Relaxed surfaces of ThZnF6 (R-3m)

Miller indices refer to the conventional cell with roughly a = 7.0 Å, c = 6.6 Å. A slab's termination, or an adsorbate's site, needn't be the most stable one. Unless it was free, the lattice is the bulk crystal's, which may come from another functional.

A (10-14) slab (42 F, 7 Th and 7 Zn atoms), relaxed in r2SCAN with the first 22 atoms held:
56
Lattice="6.8001 0 0 0 8.1977 0 0 0 28.698" pbc="T T F"
F 1.281 2.402 12.429
F 5.519 2.402 12.429
Th 3.4 3.611 12.657
Zn 3.4 7.71 12.657
F 1.281 4.82 12.886
F 5.519 4.82 12.886
F 3.4 5.918 13.483
F 0 6.945 13.523
F 2.119 8.043 14.121
F 4.681 8.043 14.121
Th 0 1.054 14.349
Zn 0 5.153 14.349
F 2.119 2.263 14.577
F 4.681 2.263 14.577
F 0 3.361 15.175
F 3.4 4.388 15.215
F 1.281 5.486 15.812
F 5.519 5.486 15.812
Zn 3.4 2.596 16.041
Th 3.4 6.695 16.041
F 1.281 7.904 16.269
F 5.519 7.904 16.269
F 3.4 1.787 7.697
F 3.4 6.778 8.108
F 1.323 6.101 9.198
F 5.477 6.101 9.198
Th 3.4 0.49 9.327
Zn 3.4 5.407 9.461
F 1.397 1.361 9.582
F 5.403 1.361 9.582
F 0 3.86 10.245
F 2.277 4.391 10.74
F 4.523 4.391 10.74
Zn 0 2.034 10.863
Th 0 5.974 11.001
F 2.168 7.212 11.164
F 4.632 7.212 11.164
F 3.4 1.41 11.564
F 0 0.267 11.77
F 0 1.841 16.928
F 3.4 0.699 17.134
F 2.168 3.094 17.534
F 4.632 3.094 17.534
Th 0 4.332 17.696
Zn 0 0.074 17.835
F 2.277 5.915 17.958
F 4.523 5.915 17.958
F 0 6.446 18.453
F 1.397 0.748 19.116
F 5.403 0.748 19.116
Zn 3.4 4.9 19.237
Th 3.4 1.619 19.371
F 1.323 4.205 19.5
F 5.477 4.205 19.5
F 3.4 3.528 20.59
F 3.4 0.322 21.001

A (11-23) slab (36 F, 6 Th and 6 Zn atoms), relaxed in r2SCAN with the first 19 atoms held:
48
Lattice="4.5782 0 0 0.4719 10.6405 0 0 0 27.9243" pbc="T T F"
F 1.22 5.121 11.893
Zn 1.345 1.534 12.026
F 1.942 8.589 12.159
F 2.651 0.096 12.37
F 4.617 7.036 12.889
Th 3.634 4.794 12.994
F 2.651 2.552 13.1
F 4.617 9.492 13.618
F 0.748 0.999 13.829
Zn 1.345 8.053 13.962
F 1.47 4.467 14.095
F 2.651 6.614 14.306
F 4.145 2.914 14.825
Th 3.162 0.672 14.93
F 2.651 9.071 15.036
F 4.145 5.37 15.554
F 0.748 7.518 15.765
Zn 0.873 3.931 15.898
F 0.998 0.345 16.031
F 0.989 1.405 7.489
F 3.129 3.257 7.784
F 4.267 10.361 8.902
Th 4.364 2.12 9.011
F 0.851 4.211 9.171
F 0.633 7.283 9.616
F 2.138 9.38 9.878
Zn 1.684 5.669 10.032
F 2.085 1.908 10.139
Th 4.116 8.984 10.695
F 3.268 4.375 10.843
F 3.069 6.838 10.773
F 4.599 0.554 11.019
F 0.171 3.019 12.148
Th 3.11 7.262 16.501
F 2.005 2.701 16.811
F 4.079 9.391 16.957
F 3.713 1.087 17.442
F 1.826 5.47 17.484
F 4.281 3.841 17.611
Zn 1.081 10.207 17.783
F 1.904 8.504 18.065
F 4.258 6.864 18.456
Zn 0.419 5.196 18.948
F 1.328 0.859 18.991
Th 2.963 2.536 19.072
F 0.949 3.479 19.766
F 3.275 4.702 19.87
F 3.619 1.45 20.727
